Relaxed structures: Fm-3m Co2FeAl(111) on Fd-3m C(111)

3 cells of Co2FeAl(111) on 7 of C(111), with [11-2] along [2-31]; the film is strained by −3.7% and −3.7% in the plane and +4.0% along its normal. The learned potential PET-MAD placed the film on the substrate, for up to three pairs of terminations. DFT then relaxed up to 6 Å on each side of the interface, with the rest of the substrate held and the rest of the film rigid, and the same atoms of each slab alone.

The slab of Fd-3m C(111) alone (98 C and 7 H atoms), relaxed in r2SCAN+rVV10:
105
Lattice="-1.2582 6.5379 0 -5.0329 -4.3586 0 0 0 28" pbc="T T F"
H -5.031 -1.453 7.023
H -2.515 -1.453 7.023
H -3.773 0.726 7.023
H -1.257 0.726 7.023
H -5.031 2.905 7.023
H -2.515 2.905 7.023
H -1.257 5.085 7.023
C -5.032 -1.453 8.123
C -2.516 -1.453 8.123
C -3.774 0.726 8.123
C -1.258 0.726 8.123
C -5.032 2.905 8.123
C -2.516 2.905 8.123
C -1.258 5.085 8.123
C -5.032 -2.906 8.607
C -3.774 -0.727 8.607
C -1.258 -0.727 8.607
C -5.032 1.452 8.607
C -2.516 1.452 8.607
C -3.774 3.632 8.607
C -1.258 3.632 8.607
C -5.033 -2.906 10.149
C -3.775 -0.727 10.149
C -1.258 -0.727 10.149
C -5.033 1.453 10.149
C -2.516 1.453 10.149
C -3.775 3.632 10.149
C -1.258 3.632 10.149
C -3.774 -2.18 10.661
C -5.033 0 10.661
C -2.516 0 10.661
C -3.774 2.179 10.661
C -1.258 2.179 10.661
C -2.516 4.358 10.661
C -1.258 6.537 10.661
C -3.775 -2.179 12.199
C -5.033 0 12.199
C -2.517 0 12.199
C 0 0 12.199
C -3.775 2.179 12.199
C -1.258 2.179 12.199
C -2.517 4.359 12.199
C -5.033 -1.453 12.713
C -2.517 -1.453 12.713
C -3.775 0.726 12.713
C -1.258 0.726 12.713
C -5.033 2.906 12.713
C -2.517 2.906 12.713
C -1.258 5.085 12.713
C -5.033 -1.453 14.254
C -2.517 -1.453 14.254
C -3.775 0.726 14.254
C -1.258 0.726 14.254
C -5.033 2.906 14.254
C -2.517 2.906 14.254
C -1.258 5.085 14.254
C -5.033 -2.906 14.767
C -3.775 -0.726 14.767
C -1.258 -0.726 14.767
C -5.033 1.453 14.767
C -2.517 1.453 14.767
C -3.775 3.632 14.767
C -1.258 3.632 14.767
C -5.033 -2.906 16.308
C -3.775 -0.726 16.308
C -1.258 -0.726 16.308
C -5.033 1.453 16.308
C -2.517 1.453 16.308
C -3.775 3.632 16.308
C -1.258 3.632 16.308
C -3.775 -2.179 16.822
C -5.033 0 16.822
C -2.517 0 16.822
C 0 0 16.822
C -3.775 2.179 16.822
C -1.258 2.179 16.822
C -2.517 4.359 16.822
C -3.778 -2.181 18.379
C -5.036 -0.001 18.379
C -2.522 -0.003 18.379
C -3.778 2.179 18.379
C -1.258 2.176 18.379
C -2.52 4.354 18.379
C -1.261 6.534 18.379
C -5.035 -1.453 18.863
C -2.519 -1.456 18.861
C -3.779 0.727 18.861
C -1.262 0.723 18.86
C -5.037 2.904 18.861
C -2.517 2.901 18.86
C -1.262 5.082 18.862
C -2.52 -1.456 20.549
C -3.779 0.722 20.549
C -1.263 0.721 20.549
C -5.036 2.904 20.549
C -2.519 2.901 20.549
C -1.26 5.081 20.55
C -5.037 -1.457 20.55
C -5.038 -2.91 20.816
C -3.779 -0.731 20.816
C -1.26 -0.731 20.817
C -2.521 1.449 20.817
C -5.036 1.452 20.816
C -3.777 3.629 20.816
C -1.262 3.628 20.816

The strained slab of Fm-3m Co2FeAl(111) alone (12 Al, 24 Co and 12 Fe atoms), relaxed in r2SCAN+rVV10:
48
Lattice="-1.2582 6.5379 0 -5.0329 -4.3586 0 0 0 25.92" pbc="T T F"
Fe -2.963 -0.707 6.806
Fe -5.48 2.199 6.806
Fe -1.705 2.925 6.806
Co -5.061 0.019 7.559
Co -1.286 0.746 7.559
Co -3.802 3.652 7.559
Al -4.641 -2.16 8.363
Al -3.383 1.472 8.363
Al -2.124 5.104 8.363
Co -2.963 -0.707 9.21
Co -5.48 2.199 9.21
Co -1.705 2.925 9.21
Fe -5.06 0.019 10.068
Fe -1.286 0.746 10.068
Fe -3.802 3.651 10.068
Co -4.641 -2.16 10.871
Co -3.382 1.472 10.871
Co -2.124 5.104 10.871
Al -2.963 -0.707 11.725
Al -5.479 2.199 11.725
Al -1.705 2.925 11.725
Co -5.059 0.019 12.536
Co -1.284 0.745 12.536
Co -3.801 3.651 12.536
Fe -4.64 -2.16 13.384
Fe -3.381 1.472 13.384
Fe -2.123 5.104 13.384
Co -2.962 -0.708 14.231
Co -5.479 2.198 14.231
Co -1.704 2.925 14.231
Al -5.059 0.019 15.079
Al -1.284 0.745 15.079
Al -3.801 3.651 15.079
Co -4.64 -2.16 15.926
Co -3.381 1.472 15.926
Co -2.123 5.104 15.926
Fe -2.962 -0.708 16.774
Fe -5.479 2.198 16.774
Fe -1.704 2.925 16.774
Co -5.059 0.019 17.622
Co -1.284 0.745 17.622
Co -3.801 3.651 17.622
Al -4.64 -2.16 18.469
Al -3.381 1.472 18.469
Al -2.123 5.104 18.469
Co -2.962 -0.708 19.317
Co -5.479 2.198 19.317
Co -1.704 2.925 19.317

The interface (12 Al, 98 C, 24 Co, 12 Fe and 7 H atoms), relaxed in r2SCAN+rVV10:
153
Lattice="-1.2582 6.5379 0 -5.0329 -4.3586 0 0 0 43.2" pbc="T T F"
H -5.031 -1.453 7.492
H -2.515 -1.453 7.492
H -3.773 0.726 7.492
H -1.257 0.726 7.492
H -5.031 2.905 7.492
H -2.515 2.905 7.492
H -1.257 5.085 7.492
C -5.032 -1.453 8.592
C -2.516 -1.453 8.592
C -3.774 0.726 8.592
C -1.258 0.726 8.592
C -5.032 2.905 8.592
C -2.516 2.905 8.592
C -1.258 5.085 8.592
C -5.032 -2.906 9.076
C -3.774 -0.727 9.076
C -1.258 -0.727 9.076
C -5.032 1.452 9.076
C -2.516 1.452 9.076
C -3.774 3.632 9.076
C -1.258 3.632 9.076
C -5.033 -2.906 10.618
C -3.775 -0.727 10.618
C -1.258 -0.727 10.618
C -5.033 1.453 10.618
C -2.516 1.453 10.618
C -3.775 3.632 10.618
C -1.258 3.632 10.618
C -3.774 -2.18 11.13
C -5.033 0 11.13
C -2.516 0 11.13
C -3.774 2.179 11.13
C -1.258 2.179 11.13
C -2.516 4.358 11.13
C -1.258 6.537 11.13
C -3.775 -2.179 12.668
C -5.033 0 12.668
C -2.517 0 12.668
C 0 0 12.668
C -3.775 2.179 12.668
C -1.258 2.179 12.668
C -2.517 4.359 12.668
C -5.033 -1.453 13.182
C -2.517 -1.453 13.182
C -3.775 0.726 13.182
C -1.258 0.726 13.182
C -5.033 2.906 13.182
C -2.517 2.906 13.182
C -1.258 5.085 13.182
C -5.033 -1.453 14.723
C -2.517 -1.453 14.723
C -3.775 0.726 14.723
C -1.258 0.726 14.723
C -5.033 2.906 14.723
C -2.517 2.906 14.723
C -1.258 5.085 14.723
C -5.033 -2.906 15.236
C -3.775 -0.726 15.236
C -1.258 -0.726 15.236
C -5.033 1.453 15.236
C -2.517 1.453 15.236
C -3.775 3.632 15.236
C -1.258 3.632 15.236
C -5.033 -2.906 16.777
C -3.775 -0.726 16.777
C -1.258 -0.726 16.777
C -5.033 1.453 16.777
C -2.517 1.453 16.777
C -3.775 3.632 16.777
C -1.258 3.632 16.777
C -3.775 -2.179 17.291
C -5.033 0 17.291
C -2.517 0 17.291
C 0 0 17.291
C -3.775 2.179 17.291
C -1.258 2.179 17.291
C -2.517 4.359 17.291
C -3.779 -2.182 18.831
C -5.033 0 18.844
C -2.51 0.005 18.831
C -6.29 2.176 18.844
C -3.773 2.178 18.844
C -1.257 2.18 18.847
C -2.517 4.355 18.831
C -2.518 -1.452 19.29
C -5.029 -1.449 19.348
C -3.766 0.723 19.346
C -1.252 0.723 19.349
C -5.035 2.91 19.347
C -2.52 2.906 19.349
C -1.265 5.077 19.347
C -2.519 -1.452 20.847
C -5.028 -1.453 20.936
C -3.762 0.721 20.937
C -1.263 0.718 20.937
C -5.036 2.919 20.939
C -2.522 2.91 20.937
C -1.267 5.077 20.938
C -5.032 1.453 21.343
C -5.043 -2.898 21.429
C -3.754 -0.737 21.352
C -1.279 -0.743 21.352
C -2.506 1.455 21.431
C -1.263 3.621 21.429
C -3.777 3.658 21.352
Co -2.517 -1.451 22.85
Co -1.253 2.18 23.022
Co -5.029 1.456 23.218
Fe -4.223 -2.865 23.731
Fe -2.884 0.737 23.726
Fe -1.693 4.315 23.724
Co -4.611 -0.681 24.542
Co -0.802 -0.02 24.544
Co -3.389 2.889 24.542
Al -2.515 -1.45 25.36
Al -1.256 2.183 25.415
Al -5.032 1.456 25.581
Co -4.191 -2.881 26.241
Co -2.915 0.717 26.24
Co -1.696 4.352 26.24
Fe -4.612 -0.723 27.086
Fe -0.838 0.003 27.086
Fe -3.354 2.909 27.086
Co -2.516 -1.45 27.887
Co -5.033 1.457 27.947
Co -1.258 2.183 27.897
Al -4.195 -2.902 28.736
Al -2.936 0.73 28.736
Al -1.678 4.362 28.736
Co -4.614 -0.723 29.583
Co -0.839 0.004 29.583
Co -3.356 2.909 29.583
Fe -2.517 -1.449 30.431
Fe -5.033 1.457 30.431
Fe -1.259 2.183 30.431
Co -4.195 -2.902 31.278
Co -2.936 0.73 31.278
Co -1.678 4.362 31.278
Al -4.614 -0.723 32.126
Al -0.839 0.004 32.126
Al -3.356 2.909 32.126
Co -2.517 -1.449 32.974
Co -5.033 1.457 32.974
Co -1.259 2.183 32.974
Fe -4.195 -2.902 33.821
Fe -2.936 0.73 33.821
Fe -1.678 4.362 33.821
Co -4.614 -0.723 34.669
Co -0.839 0.004 34.669
Co -3.356 2.909 34.669
Al -2.517 -1.449 35.516
Al -5.033 1.457 35.516
Al -1.259 2.183 35.516

The strained slab of Fm-3m Co2FeAl(111) alone (12 Al, 24 Co and 12 Fe atoms), relaxed in r2SCAN+rVV10:
48
Lattice="-1.2582 6.5379 0 -5.0329 -4.3586 0 0 0 25.92" pbc="T T F"
Co -2.518 -1.465 6.749
Co -5.034 1.441 6.749
Co -1.259 2.167 6.749
Fe -4.195 -2.918 7.628
Fe -2.937 0.715 7.628
Fe -1.679 4.347 7.628
Co -4.614 -0.738 8.305
Co -0.84 -0.012 8.305
Co -3.356 2.894 8.305
Al -2.517 -1.465 9.212
Al -5.034 1.441 9.212
Al -1.259 2.167 9.212
Co -4.195 -2.918 10.051
Co -2.936 0.714 10.051
Co -1.678 4.347 10.051
Fe -4.614 -0.738 10.887
Fe -0.839 -0.012 10.887
Fe -3.356 2.894 10.887
Co -2.517 -1.465 11.699
Co -5.034 1.441 11.699
Co -1.259 2.167 11.699
Al -4.196 -2.917 12.536
Al -2.937 0.715 12.536
Al -1.679 4.347 12.536
Co -4.615 -0.738 13.384
Co -0.84 -0.012 13.384
Co -3.357 2.894 13.384
Fe -2.518 -1.465 14.231
Fe -5.034 1.441 14.231
Fe -1.26 2.168 14.231
Co -4.196 -2.917 15.079
Co -2.937 0.715 15.079
Co -1.679 4.347 15.079
Al -4.615 -0.738 15.926
Al -0.84 -0.012 15.926
Al -3.357 2.894 15.926
Co -2.518 -1.465 16.774
Co -5.034 1.441 16.774
Co -1.26 2.168 16.774
Fe -4.196 -2.917 17.622
Fe -2.937 0.715 17.622
Fe -1.679 4.347 17.622
Co -4.615 -0.738 18.469
Co -0.84 -0.012 18.469
Co -3.357 2.894 18.469
Al -2.518 -1.465 19.317
Al -5.034 1.441 19.317
Al -1.26 2.168 19.317

The interface (12 Al, 98 C, 24 Co, 12 Fe and 7 H atoms), relaxed in r2SCAN+rVV10:
153
Lattice="-1.2582 6.5379 0 -5.0329 -4.3586 0 0 0 43.2" pbc="T T F"
H -5.031 -1.453 7.413
H -2.515 -1.453 7.413
H -3.773 0.726 7.413
H -1.257 0.726 7.413
H -5.031 2.905 7.413
H -2.515 2.905 7.413
H -1.257 5.085 7.413
C -5.032 -1.453 8.513
C -2.516 -1.453 8.513
C -3.774 0.726 8.513
C -1.258 0.726 8.513
C -5.032 2.905 8.513
C -2.516 2.905 8.513
C -1.258 5.085 8.513
C -5.032 -2.906 8.997
C -3.774 -0.727 8.997
C -1.258 -0.727 8.997
C -5.032 1.452 8.997
C -2.516 1.452 8.997
C -3.774 3.632 8.997
C -1.258 3.632 8.997
C -5.033 -2.906 10.539
C -3.775 -0.727 10.539
C -1.258 -0.727 10.539
C -5.033 1.453 10.539
C -2.516 1.453 10.539
C -3.775 3.632 10.539
C -1.258 3.632 10.539
C -3.774 -2.18 11.052
C -5.033 0 11.052
C -2.516 0 11.052
C -3.774 2.179 11.052
C -1.258 2.179 11.052
C -2.516 4.358 11.052
C -1.258 6.537 11.052
C -3.775 -2.179 12.589
C -5.033 0 12.589
C -2.517 0 12.589
C 0 0 12.589
C -3.775 2.179 12.589
C -1.258 2.179 12.589
C -2.517 4.359 12.589
C -5.033 -1.453 13.103
C -2.517 -1.453 13.103
C -3.775 0.726 13.103
C -1.258 0.726 13.103
C -5.033 2.906 13.103
C -2.517 2.906 13.103
C -1.258 5.085 13.103
C -5.033 -1.453 14.644
C -2.517 -1.453 14.644
C -3.775 0.726 14.644
C -1.258 0.726 14.644
C -5.033 2.906 14.644
C -2.517 2.906 14.644
C -1.258 5.085 14.644
C -5.033 -2.906 15.158
C -3.775 -0.726 15.158
C -1.258 -0.726 15.158
C -5.033 1.453 15.158
C -2.517 1.453 15.158
C -3.775 3.632 15.158
C -1.258 3.632 15.158
C -5.033 -2.906 16.699
C -3.775 -0.726 16.699
C -1.258 -0.726 16.699
C -5.033 1.453 16.699
C -2.517 1.453 16.699
C -3.775 3.632 16.699
C -1.258 3.632 16.699
C -3.775 -2.179 17.212
C -5.033 0 17.212
C -2.517 0 17.212
C 0 0 17.212
C -3.775 2.179 17.212
C -1.258 2.179 17.212
C -2.517 4.359 17.212
C -2.52 -0.003 18.75
C -3.778 2.183 18.75
C -1.256 2.181 18.749
C -3.776 -2.178 18.766
C -5.038 0.002 18.763
C -2.514 4.367 18.764
C -1.258 6.534 18.765
C -3.779 0.731 19.242
C -1.262 0.723 19.241
C -2.513 2.91 19.238
C -2.515 -1.452 19.269
C -5.037 -1.449 19.268
C -5.035 2.904 19.27
C -1.258 5.086 19.292
C -5.035 -1.456 20.846
C -2.515 -1.454 20.848
C -3.771 0.729 20.802
C -1.266 0.723 20.801
C -5.032 2.906 20.849
C -2.513 2.901 20.798
C -1.257 5.086 20.913
C -2.516 1.453 21.176
C -5.039 -2.899 21.288
C -3.767 -0.731 21.288
C -3.779 3.624 21.29
C -1.271 -0.719 21.359
C -5.016 1.459 21.355
C -1.259 3.617 21.354
Al -4.176 0.105 23.038
Al -0.504 0.649 23.032
Al -2.811 3.566 23.028
Co -2.085 -0.792 23.82
Co -4.636 2.201 23.806
Co -0.772 2.908 23.814
Fe -2.498 1.441 24.55
Fe -1.238 5.071 24.706
Fe -3.756 -2.193 24.762
Co -4.164 -0.014 25.47
Co -0.406 0.72 25.468
Co -2.921 3.61 25.467
Al -2.074 -0.732 26.328
Al -4.589 2.159 26.324
Al -0.83 2.89 26.325
Co -2.498 1.439 27.149
Co -3.756 -2.193 27.163
Co -1.238 5.071 27.152
Fe -4.171 -0.01 27.998
Fe -0.405 0.713 27.997
Fe -2.914 3.613 27.997
Co -2.077 -0.74 28.804
Co -4.594 2.165 28.804
Co -0.819 2.892 28.804
Al -3.755 -2.193 29.652
Al -2.497 1.439 29.652
Al -1.238 5.071 29.652
Co -4.174 -0.014 30.499
Co -0.4 0.712 30.499
Co -2.916 3.618 30.499
Fe -2.077 -0.74 31.347
Fe -4.594 2.165 31.347
Fe -0.819 2.892 31.347
Co -3.755 -2.193 32.194
Co -2.497 1.439 32.194
Co -1.238 5.071 32.194
Al -4.174 -0.014 33.042
Al -0.4 0.712 33.042
Al -2.916 3.618 33.042
Co -2.077 -0.74 33.89
Co -4.594 2.165 33.89
Co -0.819 2.892 33.89
Fe -3.755 -2.193 34.737
Fe -2.497 1.439 34.737
Fe -1.238 5.071 34.737
Co -4.174 -0.014 35.585
Co -0.4 0.712 35.585
Co -2.916 3.618 35.585

The strained slab of Fm-3m Co2FeAl(111) alone (12 Al, 24 Co and 12 Fe atoms), relaxed in r2SCAN+rVV10:
48
Lattice="-1.2582 6.5379 0 -5.0329 -4.3586 0 0 0 25.92" pbc="T T F"
Al -4.2 0.005 6.801
Al -0.425 0.731 6.801
Al -2.942 3.637 6.801
Co -2.105 -0.721 7.681
Co -4.621 2.185 7.681
Co -0.846 2.911 7.681
Fe -3.781 -2.174 8.295
Fe -2.523 1.458 8.295
Fe -1.265 5.09 8.295
Co -4.201 0.005 9.255
Co -0.426 0.732 9.255
Co -2.943 3.637 9.255
Al -2.104 -0.721 10.075
Al -4.621 2.185 10.075
Al -0.846 2.911 10.075
Co -3.782 -2.174 10.895
Co -2.524 1.458 10.895
Co -1.266 5.09 10.895
Fe -4.201 0.005 11.714
Fe -0.426 0.732 11.714
Fe -2.943 3.637 11.714
Co -2.104 -0.721 12.536
Co -4.62 2.184 12.536
Co -0.846 2.911 12.536
Al -3.781 -2.174 13.384
Al -2.523 1.458 13.384
Al -1.265 5.09 13.384
Co -4.201 0.005 14.231
Co -0.426 0.732 14.231
Co -2.942 3.637 14.231
Fe -2.104 -0.721 15.079
Fe -4.62 2.184 15.079
Fe -0.846 2.911 15.079
Co -3.781 -2.174 15.926
Co -2.523 1.458 15.926
Co -1.265 5.09 15.926
Al -4.201 0.005 16.774
Al -0.426 0.732 16.774
Al -2.942 3.637 16.774
Co -2.104 -0.721 17.622
Co -4.62 2.184 17.622
Co -0.846 2.911 17.622
Fe -3.781 -2.174 18.469
Fe -2.523 1.458 18.469
Fe -1.265 5.09 18.469
Co -4.201 0.005 19.317
Co -0.426 0.732 19.317
Co -2.942 3.637 19.317
